Relaxed structures from a DFT study of La on Zr's site in a stack of amorphous ZrO2 between TiN(001) electrodes with 5.2 more O per nm²

They can include metastable forms and reference structures, such as a clean host or a free molecule. Learned potentials proposed many of the starting structures, and made any amorphous part.

A periodic cell (LaN65O116Ti65Zr51), relaxed in r2SCAN:
298
Lattice="10.79 0 0 0 10.79 0 -0.3467 -0.4592 28.3002" pbc="T T T"
Ti 5.826 1.679 0.034
Ti 3.287 3.343 0.032
Ti 5.005 5.831 0.035
Ti 6.656 8.249 0.028
N 10.377 0.391 0.087
N 7.905 2.045 0.121
N 1.255 2.926 0.147
N 9.582 4.537 0.149
N 2.899 5.447 0.129
N 7.074 6.205 0.128
N 0.416 7.132 0.08
Ti 2.471 7.5 0.07
N 8.742 8.691 0.125
N 6.227 10.346 0.106
N 3.733 1.248 0.212
N 5.425 3.727 0.153
N 4.554 7.872 0.229
Ti 4.151 9.919 0.175
N 2.094 9.51 0.257
N 8.324 -0.011 2.148
N 9.978 2.475 2.14
Ti 10.398 0.383 2.171
N 1.661 0.826 2.182
Ti 3.707 1.262 2.231
N 5.827 1.652 2.166
Ti 7.932 2.07 2.196
Ti 1.232 2.878 2.211
N 3.323 3.329 2.159
Ti 5.433 3.737 2.226
N 7.494 4.138 2.17
Ti 9.567 4.564 2.188
N 0.835 4.992 2.151
Ti 2.885 5.388 2.228
N 4.993 5.801 2.173
Ti 7.101 6.209 2.226
N 9.149 6.636 2.153
Ti 0.393 7.087 2.195
N 2.485 7.47 2.178
N 6.665 8.289 2.174
Ti 8.769 8.717 2.182
N 0.008 9.134 2.226
N 4.16 9.956 2.232
Ti 6.269 10.366 2.231
Ti 4.579 7.86 2.254
Ti 2.032 9.563 2.264
Ti 8.319 -0.007 4.305
N 10.389 0.413 4.306
N 3.744 1.243 4.34
Ti 5.832 1.653 4.296
N 7.903 2.067 4.3
Ti 9.975 2.482 4.297
N 1.255 2.907 4.324
Ti 3.326 3.324 4.313
N 5.409 3.732 4.313
Ti 7.495 4.138 4.322
N 9.561 4.564 4.304
Ti 0.836 4.991 4.316
N 2.91 5.397 4.327
Ti 4.989 5.813 4.304
N 7.073 6.219 4.321
Ti 9.15 6.64 4.297
N 0.421 7.06 4.326
Ti 2.486 7.474 4.33
Ti 6.666 8.298 4.285
N 8.728 8.709 4.314
Ti 4.168 9.956 4.3
N 6.244 10.369 4.322
Ti 1.663 0.823 4.374
N 4.581 7.884 4.35
Ti 0.004 9.131 4.376
N 2.085 9.547 4.368
N 8.311 -0.003 6.434
Ti 10.381 0.428 6.435
N 5.828 1.664 6.443
Ti 7.91 2.056 6.391
N 9.976 2.49 6.437
Ti 1.253 2.918 6.423
Ti 5.389 3.73 6.39
N 7.484 4.134 6.439
Ti 9.575 4.57 6.429
Ti 2.903 5.422 6.423
N 4.989 5.806 6.448
Ti 7.088 6.225 6.42
Ti 8.692 8.703 6.432
Ti 6.213 10.364 6.43
N 1.677 0.832 6.491
Ti 3.766 1.217 6.45
N 3.326 3.323 6.472
N 0.844 4.987 6.472
N 9.134 6.643 6.45
Ti 0.381 7.044 6.451
N 2.498 7.478 6.493
Ti 4.614 7.907 6.459
N 6.657 8.293 6.471
N 0.013 9.131 6.495
Ti 2.14 9.546 6.461
N 4.171 9.956 6.454
N 9.563 4.559 8.435
N 7.059 6.126 8.448
N 6.242 10.427 8.443
N 10.357 0.434 8.456
N 3.784 1.243 8.495
N 7.916 2.063 8.474
N 5.389 3.739 8.466
N 2.92 5.416 8.508
N 0.389 7.059 8.532
N 4.585 7.87 8.454
N 8.724 8.742 8.471
Ti 1.679 0.837 8.633
N 1.245 2.917 8.577
Ti 7.509 4.095 8.587
Ti -0.066 9.12 8.628
Ti 8.297 0.045 8.739
Ti 5.794 1.706 8.735
Ti 3.358 3.332 8.701
Ti 4.973 5.769 8.719
Ti 2.541 7.483 8.736
N 2.139 9.567 8.659
Ti 9.971 2.502 8.809
Ti 0.827 5.034 8.759
Ti 9.035 6.66 8.989
Ti 6.68 8.266 8.974
Ti 4.408 9.919 9.121
O 7.62 7.487 10.375
O 5.672 9.009 10.407
O 8.135 0.062 10.539
O 1.478 0.847 10.491
O 7.635 3.934 10.461
O 5.064 5.896 10.548
O -0.024 9.245 10.514
O 5.863 1.848 10.561
O 10.023 2.597 10.616
O 3.265 3.194 10.562
O 0.969 4.9 10.594
O 9.396 6.016 10.647
O 2.639 7.681 10.607
O 3.877 10.476 10.893
Zr 1.978 9.684 11.092
Zr 1.292 2.887 11.305
Zr 7.209 5.696 11.455
Zr 7.822 2.126 11.688
Zr 9.296 9.659 12.002
Zr 3.816 6.575 12.145
Zr 4.55 2.518 12.171
Zr 10.556 5.781 12.279
Zr 5.59 9.835 12.294
O 6.101 3.837 12.406
O 9.349 0.84 12.477
O 7.487 8.955 12.551
O 2.529 1.911 12.697
O 6.311 0.958 12.832
O 10.111 7.792 12.761
O 4.05 8.477 12.792
O 3.579 4.527 12.915
O 8.595 5.307 12.928
O 5.912 6.331 12.909
O 1.166 9.894 12.909
O 0.785 4.036 12.967
O 1.702 6.648 12.987
O 8.339 2.809 13.563
O 4.105 0.005 13.79
Zr 2.167 0.612 14.244
Zr 5.305 4.778 14.181
Zr 0.715 8.171 14.234
O 9.356 9.778 14.17
O 4.789 2.659 14.253
O 3.922 6.424 14.34
Zr 2.033 5.083 14.448
O 6.002 9.366 14.432
Zr 9.234 1.138 14.509
O 0.426 1.539 14.628
O 10.587 5.796 14.553
Zr 7.836 8.486 14.687
Zr 8.713 4.523 14.883
Zr 4.093 8.683 14.94
Zr 5.553 0.922 15.061
O 2.171 9.428 15.153
O 7.796 6.58 15.296
O 6.723 4.186 15.637
O 7.498 0.837 15.722
O 1.861 6.802 15.719
O 9.396 2.78 15.917
O 10.466 8.206 15.945
O 2.534 1.589 16.028
O 1.122 4.199 16.11
O 3.932 4.797 16.074
O 4.594 10.306 16.357
O 9.942 0.276 16.471
O 4.877 7.774 16.566
Zr 0.557 2.315 16.666
Zr 0.126 6.187 16.709
O 7.49 8.714 16.694
O 5.184 1.905 16.837
O 9.174 5.223 16.803
Zr 5.844 3.701 17.436
O 3.77 4.085 17.366
Zr 7.893 6.728 17.522
Zr 8.467 1.077 17.639
Zr 0.036 9.527 17.587
La 3.346 6.487 17.776
Zr 5.677 9.259 17.808
Zr 3.369 1.351 17.913
O 1.202 0.492 17.95
O 9.886 7.49 18.158
O 6.203 5.633 18.299
O 10.03 2.265 18.418
O 7.417 2.844 18.448
O 1.776 8.741 18.42
O 6.945 0.018 18.536
O 1.114 5.821 18.477
O 1.885 2.758 18.646
O 4.411 -0.174 18.944
O 9.538 10.341 18.941
O 7.088 8.007 19.067
O 4.522 2.559 19.227
O 4.468 8.087 19.168
O 8.79 5.564 19.262
Zr 0.485 1.416 19.828
Zr -0.174 6.497 19.93
Zr 2.954 9.317 19.943
O 2.424 0.6 20.132
Zr 2.985 3.811 20.142
Zr 8.222 3.843 20.125
Zr 5.954 0.961 20.193
O 3.99 5.575 20.172
Zr 5.862 6.808 20.334
Zr 8.159 9.335 20.474
O 9.97 8.234 20.711
O 7.937 0.597 20.866
O 6.627 2.741 20.948
O 6.073 9.691 20.927
O 1.661 7.841 20.97
O 9.654 2.728 21.107
O 1.54 5.195 21.17
O 1.468 2.657 21.291
O 6.892 5.123 21.309
O 0.116 0.219 21.547
O 9.738 5.349 21.525
O 7.416 7.581 21.52
O 3.898 3.222 21.805
O 4.57 7.544 21.839
O 4.926 0.871 21.997
O 3.055 9.867 21.977
Zr 2.899 1.227 22.132
Zr 2.794 6.462 22.284
Zr 0.365 8.931 22.338
Zr 9.089 1.052 22.487
Zr 0.255 4.067 22.475
O 8.924 9.683 22.478
Zr 5.868 3.452 22.701
Zr 5.023 9.529 22.694
Zr 8.149 6.191 22.771
O 7.678 2.459 23.448
O 9.941 7.568 23.52
O 1.865 7.793 23.508
O 10.361 2.471 23.67
O 6.709 5.016 23.848
O 1.376 5.186 23.83
O 2.13 1.838 23.899
O 3.92 5.682 23.893
O 9.515 4.928 24.014
O 6.602 9.946 24.005
O 1.044 10.115 23.964
O 4.847 2.806 24.241
O 7.412 7.407 24.241
O 3.924 -0.189 24.374
O 9.384 0.268 24.427
O 4.58 8.248 24.435
Zr 8.559 9.153 24.524
Zr 5.608 6.516 24.907
Zr 0.428 1.048 24.973
Zr 8.616 3.354 24.998
Zr 2.41 9.026 25.072
Zr 3.742 1.685 25.342
Zr -0.255 6.388 25.284
Zr 2.685 5.129 25.557
Zr 5.621 9.783 25.819
O 9.907 8.231 25.996
O 1.943 7.074 26.146
O 1.929 1.109 26.344
O 9.791 2.179 26.289
O 0.671 4.744 26.327
O 7.735 10.039 26.342
O 5.342 0.97 26.447
O 3.089 3.34 26.409
O 7.198 3.574 26.361
O 4.561 5.591 26.411
O 8.935 5.82 26.372
O 6.134 7.84 26.478
O 0.812 9.882 26.496
O 3.705 9.429 26.615
Ti -0.276 8.763 27.765
Ti 1.381 0.279 27.99
Ti 7.122 3.663 28.141
Ti 9.655 2.048 28.191
Ti 0.496 4.522 28.184
Ti 8.797 6.173 28.16
Ti 7.957 10.287 28.152

A periodic cell (LaN65O116Ti65Zr51), relaxed in r2SCAN:
298
Lattice="10.79 0 0 0 10.79 0 -0.3467 -0.4592 28.3002" pbc="T T T"
Ti 5.811 1.711 0.016
Ti 4.981 5.817 0.009
Ti 6.649 8.262 0.04
N 10.361 0.418 0.112
N 7.899 2.074 0.119
N 5.397 3.729 0.124
N 9.577 4.563 0.147
N 2.897 5.422 0.089
N 7.068 6.224 0.13
N 0.427 7.144 0.092
Ti 2.471 7.532 0.054
N 8.743 8.725 0.146
N 6.228 10.37 0.115
N 1.236 2.96 0.172
N 4.548 7.884 0.235
Ti 4.159 9.933 0.169
N 3.751 1.248 0.25
N 2.089 9.525 0.251
N 8.314 0.011 2.161
Ti 10.384 0.408 2.183
N 1.658 0.844 2.179
Ti 3.711 1.296 2.243
N 5.822 1.668 2.167
Ti 7.915 2.096 2.197
N 9.972 2.497 2.153
Ti 1.249 2.907 2.212
N 3.312 3.333 2.159
Ti 5.389 3.743 2.202
N 7.484 4.153 2.167
Ti 9.569 4.575 2.183
N 0.831 5.006 2.151
Ti 2.886 5.363 2.203
N 4.981 5.807 2.159
Ti 7.088 6.212 2.214
N 9.144 6.652 2.155
Ti 0.4 7.1 2.195
N 2.482 7.476 2.17
Ti 4.564 7.86 2.249
N 6.655 8.305 2.18
Ti 8.768 8.741 2.187
N 0.006 9.152 2.227
N 4.157 9.968 2.239
Ti 6.265 10.388 2.236
Ti 2.026 9.579 2.269
Ti 8.315 0.011 4.311
N 10.383 0.427 4.317
N 3.738 1.257 4.348
Ti 5.827 1.671 4.294
N 7.896 2.083 4.306
Ti 9.966 2.5 4.311
N 1.247 2.918 4.33
Ti 3.314 3.33 4.346
N 5.398 3.744 4.299
Ti 7.487 4.154 4.308
N 9.553 4.578 4.307
Ti 0.827 4.999 4.314
N 2.9 5.403 4.308
Ti 4.978 5.82 4.289
N 7.063 6.232 4.3
Ti 9.142 6.65 4.288
N 0.415 7.073 4.324
Ti 2.483 7.484 4.328
N 4.573 7.897 4.342
Ti 6.654 8.314 4.28
N 8.721 8.724 4.321
Ti 4.16 9.972 4.31
N 6.239 10.386 4.329
Ti 1.656 0.84 4.376
Ti 0.001 9.145 4.372
N 2.078 9.561 4.369
N 8.306 0.009 6.442
Ti 10.366 0.426 6.448
N 5.825 1.682 6.437
Ti 7.899 2.079 6.403
N 9.964 2.505 6.449
Ti 1.239 2.919 6.433
Ti 5.38 3.74 6.385
N 7.476 4.151 6.422
Ti 9.563 4.594 6.438
Ti 2.891 5.423 6.418
N 4.971 5.818 6.409
Ti 7.076 6.246 6.399
N 9.125 6.652 6.42
Ti 0.365 7.057 6.444
Ti 8.69 8.703 6.449
Ti 6.22 10.388 6.446
N 1.668 0.84 6.502
Ti 3.77 1.235 6.469
N 3.314 3.332 6.479
N 0.828 4.995 6.469
N 2.489 7.49 6.481
Ti 4.61 7.92 6.452
N 6.647 8.312 6.461
N 0.003 9.137 6.505
Ti 2.122 9.564 6.46
N 4.168 9.971 6.465
N 5.38 3.755 8.444
N 7.026 6.154 8.37
N 4.574 7.879 8.437
N 10.36 0.434 8.47
N 3.793 1.275 8.499
N 7.91 2.097 8.488
N 9.547 4.606 8.464
N 2.879 5.421 8.471
N 0.383 7.059 8.535
N 8.711 8.7 8.496
N 6.248 10.47 8.457
N 1.236 2.909 8.595
Ti 7.473 4.161 8.611
N 2.127 9.575 8.649
Ti 1.64 0.819 8.669
Ti 3.344 3.318 8.687
Ti 4.949 5.775 8.734
Ti 2.521 7.495 8.683
Ti -0.065 9.093 8.696
Ti 8.299 0.041 8.768
Ti 5.834 1.769 8.823
Ti 9.942 2.525 8.836
Ti 0.822 5.051 8.777
Ti 6.659 8.232 8.983
Ti 8.999 6.637 9.095
Ti 4.415 9.959 9.087
O 7.57 4.18 10.426
O 7.483 7.321 10.366
O 5.66 9.006 10.392
O 8.265 -0.07 10.51
O 1.472 0.811 10.521
O 4.84 5.818 10.474
O 5.979 2.054 10.603
O 9.991 2.617 10.631
O 3.278 3.221 10.563
O 0.948 4.861 10.604
O 2.559 7.668 10.55
O 0.019 9.198 10.556
O 9.458 6.202 10.799
O 3.911 10.547 10.815
Zr 2.084 9.632 11.166
Zr 1.362 2.831 11.295
Zr 7.32 5.769 11.777
Zr 7.916 2.507 11.901
Zr 3.736 6.659 12.086
Zr 9.368 9.757 12.05
Zr 4.614 2.671 12.22
Zr 10.633 5.621 12.345
Zr 5.593 9.855 12.281
O 7.54 8.981 12.429
O 6.247 4.03 12.516
O 9.247 0.973 12.563
O 8.896 4.435 12.63
O 5.692 6.611 12.649
O 3.741 8.697 12.627
O 2.651 1.854 12.681
O 6.16 0.985 12.779
O 3.68 4.636 12.923
O 1.036 9.875 12.9
O 0.999 3.932 12.973
O 1.644 6.595 12.995
O 9.94 7.714 12.961
O 4.127 -0.014 13.945
O 7.911 2.588 13.939
O 7.602 6.181 14.061
Zr 2.125 0.594 14.236
O 4.859 2.776 14.232
Zr 0.726 8.115 14.218
O 9.21 9.782 14.205
Zr 5.331 5.06 14.3
O 3.896 6.722 14.265
O 6.036 9.17 14.308
Zr 2.204 4.988 14.492
O 10.425 5.543 14.51
Zr 7.873 8.227 14.457
Zr 9.138 1.043 14.646
O 0.362 1.456 14.66
Zr 8.602 4.375 14.812
Zr 4.091 8.772 14.873
Zr 5.532 1.072 15.081
O 2.114 9.417 15.176
O 1.726 6.698 15.624
O 6.606 4.385 15.829
O 3.906 4.75 15.785
O 7.399 0.798 15.896
O 10.436 8.09 15.91
O 2.538 1.515 15.973
O 9.412 2.775 15.981
O 1.129 4.149 16.129
O 4.666 10.361 16.44
O 9.825 0.16 16.526
O 4.819 7.808 16.499
O 7.466 8.132 16.503
O 8.908 5.481 16.559
Zr 0.05 6.026 16.636
Zr 0.6 2.265 16.664
O 4.976 2.061 16.808
Zr 5.612 3.773 17.548
La 3.245 6.462 17.52
Zr 0.066 9.411 17.54
Zr 8.434 1.063 17.736
O 1.205 0.353 17.782
Zr 5.727 9.097 17.794
Zr 3.401 1.011 17.885
Zr 8.036 6.663 17.924
O 9.957 7.5 18.233
O 7.281 2.771 18.443
O 1.116 5.774 18.372
O 10.048 2.23 18.465
O 1.953 2.564 18.508
O 4.041 4.601 18.549
O 1.815 8.648 18.475
O 7.001 -0.112 18.568
O 6.513 5.519 18.705
O 4.491 10.314 19.002
O 9.723 10.343 19.03
O 4.545 7.784 19.109
O 7.165 8.088 19.161
O 4.477 2.151 19.27
O 9.146 5.365 19.29
Zr 0.492 1.14 19.681
O 2.403 0.347 19.958
Zr 2.986 3.642 19.993
Zr 0.052 6.542 19.971
Zr 3.062 9.078 20.028
Zr 8.137 3.786 20.067
Zr 5.944 0.918 20.237
Zr 5.913 6.781 20.463
Zr 8.26 9.427 20.534
O 8.085 0.768 20.765
O 10.053 8.282 20.784
O 6.447 2.773 21.033
O 1.737 5.086 21.028
O 1.694 7.645 20.996
O 1.315 2.549 21.083
O 6.258 9.792 21.077
O 4.504 5.331 21.215
O 9.509 2.973 21.307
O 7.187 5.133 21.329
O 0.278 0.24 21.622
O 7.391 7.609 21.61
O 3.687 2.971 21.744
O 10.06 5.638 21.68
O 4.407 7.83 21.663
O 4.653 0.658 21.859
Zr 2.63 1.1 22.012
O 2.755 9.77 22.02
Zr 2.875 6.322 22.294
Zr 5.544 3.884 22.427
Zr 0.314 4.042 22.377
Zr 0.539 8.948 22.352
Zr 9.122 1.171 22.542
O 8.909 9.802 22.493
Zr 5.018 9.578 22.701
Zr 8.295 6.236 22.804
O 7.81 2.351 23.564
O 1.95 7.727 23.564
O 10.01 7.684 23.606
O 10.475 2.515 23.716
O 1.549 5.122 23.729
O 6.749 5.106 23.794
O 2.173 1.777 23.892
O 4.058 5.66 23.913
O 5.005 2.853 24.046
O 6.618 9.941 24.016
O 1.114 10.1 24.05
O 9.579 4.976 24.072
O 7.539 7.43 24.32
O 3.981 -0.205 24.406
O 4.635 8.228 24.43
O 9.522 0.289 24.47
Zr 8.604 9.234 24.507
Zr 5.733 6.533 24.937
Zr 0.531 1.064 25.047
Zr 8.672 3.352 24.966
Zr 2.502 9 25.038
Zr 3.884 1.781 25.123
Zr -0.263 6.474 25.332
Zr 2.723 5.224 25.509
Zr 5.644 9.811 25.824
O 9.98 8.341 26.063
O 3.231 3.435 26.236
O 1.955 7.118 26.194
O 9.835 2.185 26.324
O 0.69 4.785 26.3
O 5.319 1.015 26.436
O 7.234 3.641 26.352
O 4.593 5.665 26.427
O 8.935 5.949 26.413
O 7.749 10.101 26.352
O 2.067 1.374 26.518
O 6.179 7.887 26.504
O 0.874 10.092 26.522
O 3.74 9.416 26.632
Ti -0.259 8.84 27.79
Ti 1.399 0.337 28.049
Ti 2.863 2.775 28.016
Ti 7.133 3.692 28.111
Ti 9.641 2.069 28.179
Ti 0.501 4.56 28.153
Ti 8.793 6.212 28.197
Ti 7.946 10.313 28.155

A periodic cell (N65O116Ti65Zr52), relaxed in r2SCAN:
298
Lattice="10.79 0 0 0 10.79 0 -0.3467 -0.4592 28.3002" pbc="T T T"
Ti 5.831 1.707 -0.001
Ti 5.027 5.856 0.031
Ti 6.678 8.283 0.035
N 10.388 0.425 0.1
N 7.921 2.078 0.112
N 1.279 2.948 0.138
N 5.44 3.751 0.144
N 9.602 4.561 0.148
N 2.919 5.462 0.112
N 7.093 6.237 0.132
N 0.441 7.158 0.091
Ti 2.49 7.529 0.053
N 8.757 8.729 0.136
N 6.246 10.384 0.107
N 3.756 1.268 0.221
N 4.573 7.898 0.238
Ti 4.174 9.941 0.171
N 2.12 9.536 0.26
N 9.998 2.502 2.148
N 3.34 3.351 2.147
N 8.339 0.02 2.155
Ti 10.415 0.414 2.168
N 1.681 0.853 2.193
Ti 3.729 1.291 2.234
N 5.844 1.679 2.162
Ti 7.945 2.099 2.195
Ti 1.258 2.902 2.21
Ti 5.445 3.757 2.219
N 7.512 4.163 2.17
Ti 9.588 4.583 2.185
N 0.855 5.013 2.15
Ti 2.904 5.402 2.221
N 5.009 5.825 2.171
Ti 7.117 6.231 2.222
N 9.168 6.662 2.154
Ti 0.417 7.112 2.195
N 2.504 7.492 2.179
N 6.681 8.319 2.177
Ti 8.787 8.752 2.185
N 0.027 9.162 2.226
N 4.18 9.982 2.237
Ti 6.287 10.402 2.234
Ti 4.593 7.883 2.256
Ti 2.05 9.593 2.265
Ti 8.339 0.021 4.312
N 10.407 0.437 4.314
N 3.763 1.267 4.349
Ti 5.853 1.676 4.294
N 7.921 2.092 4.305
Ti 9.992 2.505 4.31
N 1.272 2.928 4.328
Ti 3.344 3.343 4.323
N 5.426 3.755 4.308
Ti 7.513 4.161 4.318
N 9.578 4.586 4.306
Ti 0.852 5.008 4.318
N 2.926 5.416 4.317
Ti 5.003 5.835 4.295
N 7.089 6.244 4.306
Ti 9.166 6.662 4.289
N 0.438 7.082 4.322
Ti 2.505 7.497 4.336
N 4.597 7.91 4.347
Ti 6.68 8.33 4.281
N 8.745 8.734 4.316
Ti 4.185 9.986 4.308
N 6.263 10.397 4.329
Ti 1.681 0.849 4.381
Ti 0.022 9.157 4.376
N 2.102 9.572 4.37
N 8.329 0.019 6.443
Ti 10.394 0.442 6.447
N 5.851 1.69 6.443
Ti 7.923 2.088 6.401
Ti 1.267 2.924 6.434
Ti 5.409 3.745 6.388
N 7.5 4.161 6.435
Ti 9.587 4.597 6.433
Ti 2.921 5.432 6.42
N 5 5.827 6.42
Ti 7.099 6.257 6.402
N 9.149 6.661 6.428
Ti 0.389 7.063 6.44
Ti 8.708 8.712 6.441
Ti 6.236 10.399 6.449
N 1.694 0.851 6.507
Ti 3.797 1.244 6.479
N 9.99 2.513 6.455
N 3.342 3.339 6.481
N 0.856 5.001 6.477
N 2.514 7.5 6.484
Ti 4.638 7.932 6.452
N 6.671 8.324 6.458
N 0.027 9.147 6.501
Ti 2.15 9.579 6.463
N 4.191 9.982 6.468
N 7.056 6.178 8.387
N 4.601 7.892 8.444
N 10.383 0.45 8.469
N 3.825 1.281 8.513
N 7.936 2.106 8.502
N 5.411 3.758 8.46
N 9.573 4.601 8.457
N 2.916 5.426 8.475
N 0.403 7.065 8.526
N 8.732 8.71 8.478
N 6.265 10.468 8.466
N 1.26 2.918 8.612
Ti 7.502 4.168 8.598
Ti 8.324 0.042 8.741
Ti 1.653 0.831 8.671
Ti 3.385 3.328 8.693
Ti 0.847 5.058 8.745
Ti 4.984 5.79 8.73
Ti 2.549 7.501 8.667
Ti -0.042 9.097 8.661
N 2.147 9.587 8.66
Ti 9.959 2.535 8.838
Ti 5.871 1.775 8.852
Ti 9.021 6.659 9.049
Ti 6.675 8.262 9.004
Ti 4.422 9.968 9.099
O 7.602 4.198 10.446
O 7.541 7.387 10.396
O 5.649 9.02 10.417
O 8.277 -0.111 10.484
O 1.475 0.831 10.533
O 4.92 5.824 10.488
O 2.584 7.663 10.543
O 0.013 9.191 10.533
O 6.054 2.049 10.649
O 3.321 3.22 10.582
O 1.003 4.877 10.601
O 9.985 2.643 10.665
O 9.471 6.149 10.735
O 3.885 10.536 10.85
Zr 2.049 9.617 11.15
Zr 1.401 2.847 11.291
Zr 7.342 5.796 11.754
Zr 7.99 2.554 11.854
Zr 9.336 9.721 12.008
Zr 3.763 6.649 12.062
Zr 4.642 2.679 12.253
Zr -0.113 5.668 12.265
Zr 5.49 9.844 12.315
O 6.271 4.057 12.543
O 7.459 9.05 12.491
O 9.205 0.91 12.557
O 2.648 1.881 12.706
O 8.949 4.533 12.699
O 5.717 6.644 12.672
O 3.699 8.667 12.663
O 9.889 7.687 12.828
O 6.001 0.979 12.87
O 0.963 9.88 12.87
O 0.997 3.996 12.984
O 3.678 4.639 12.954
O 1.689 6.687 12.982
O 7.96 2.589 13.882
O 4.019 -0.054 14.005
O 7.578 6.182 14.118
Zr 2.048 0.588 14.211
Zr 0.551 8.121 14.192
O 9.244 9.671 14.223
O 4.839 2.846 14.293
Zr 5.362 5.082 14.305
O 3.891 6.644 14.258
Zr 2.128 5.097 14.447
Zr 7.726 8.232 14.441
O 5.896 9.112 14.358
O -0.053 5.832 14.517
Zr 9.104 0.998 14.63
O 0.305 1.49 14.641
Zr 8.569 4.347 14.844
Zr 3.921 8.722 14.904
Zr 5.444 1.052 15.092
O 1.988 9.415 15.148
O 7.345 0.773 15.842
O 6.677 4.323 15.811
O 1.976 6.715 15.872
O 2.482 1.484 15.975
O 9.373 2.768 15.975
O 10.493 8.075 15.989
O 1.124 4.168 16.11
O 4.132 4.927 16.105
O 9.793 0.159 16.511
O 9.02 5.526 16.494
O 7.336 8.057 16.513
O 4.611 10.298 16.467
O 4.557 7.716 16.571
Zr 0.556 2.269 16.658
Zr 0.175 6.081 16.707
O 4.91 2.057 16.807
Zr 5.522 3.803 17.515
Zr 3.323 6.351 17.498
Zr 0.066 9.432 17.563
Zr 8.376 1.022 17.724
O 1.151 0.404 17.796
Zr 5.651 9.014 17.79
Zr 3.338 0.996 17.901
Zr 8.071 6.608 17.91
O 9.995 7.449 18.258
O 7.234 2.706 18.403
O 1.416 5.919 18.384
O 6.941 -0.185 18.516
O 9.987 2.215 18.457
O 1.923 2.614 18.498
O 1.788 8.711 18.469
O 4.011 4.788 18.618
O 6.588 5.407 18.679
O 4.397 7.584 19.036
O 4.456 10.251 19.023
O 9.668 10.308 19.018
O 7.099 8.004 19.14
O 4.44 2.199 19.224
O 9.257 5.277 19.207
Zr 0.448 1.181 19.709
O 2.372 0.372 19.944
Zr 2.957 3.665 20.002
Zr 8.137 3.747 19.986
Zr 0.089 6.533 19.996
Zr 3.022 9.04 20.025
Zr 5.923 0.9 20.2
Zr 5.871 6.682 20.456
Zr 8.211 9.382 20.52
O 8.042 0.735 20.709
O 10.007 8.216 20.777
O 6.44 2.743 20.987
O 1.656 7.651 21.014
O 1.307 2.57 21.081
O 1.728 5.099 21.054
O 6.236 9.782 21.052
O 9.5 2.923 21.25
O 7.219 5.1 21.277
O 4.523 5.296 21.308
O 0.221 0.241 21.6
O 7.302 7.577 21.603
O 4.374 7.826 21.604
O 3.687 2.951 21.708
O 10.04 5.611 21.658
O 4.661 0.659 21.842
Zr 2.638 1.103 22.004
O 2.737 9.776 21.995
Zr 2.863 6.328 22.345
Zr 0.291 4.036 22.392
Zr 0.495 8.945 22.352
Zr 9.045 1.165 22.502
Zr 5.57 3.793 22.453
O 8.882 9.772 22.456
Zr 4.995 9.563 22.687
Zr 8.269 6.223 22.78
O 7.727 2.396 23.501
O 9.986 7.662 23.574
O 1.924 7.75 23.569
O 10.402 2.505 23.676
O 2.12 1.809 23.843
O 1.504 5.122 23.756
O 6.706 5.107 23.76
O 3.999 5.682 23.965
O 6.602 9.937 23.991
O 1.049 10.092 24.03
O 4.884 2.865 24.072
O 9.543 4.955 24.052
O 7.518 7.413 24.302
O 3.942 -0.211 24.379
O 9.429 0.299 24.422
O 4.635 8.224 24.406
Zr 8.586 9.204 24.502
Zr 8.623 3.341 24.95
Zr 5.703 6.533 24.938
Zr 0.459 1.062 24.978
Zr 2.447 9.019 25.073
Zr 3.79 1.752 25.175
Zr -0.267 6.444 25.313
Zr 2.718 5.167 25.569
Zr 5.635 9.812 25.804
O 9.938 8.289 26.037
O 1.971 7.1 26.198
O 2.006 1.15 26.334
O 9.813 2.186 26.295
O 0.69 4.78 26.313
O 7.746 10.092 26.335
O 5.313 1.014 26.418
O 3.154 3.36 26.355
O 7.22 3.64 26.35
O 4.599 5.621 26.438
O 8.944 5.906 26.408
O 6.17 7.887 26.494
O 0.83 9.95 26.526
O 3.744 9.412 26.622
Ti -0.254 8.815 27.78
Ti 1.425 0.333 27.972
Ti 7.146 3.692 28.119
Ti 7.964 10.322 28.139
Ti 9.671 2.073 28.167
Ti 0.517 4.545 28.164
Ti 8.813 6.211 28.19
Ti 2.965 2.897 28.266
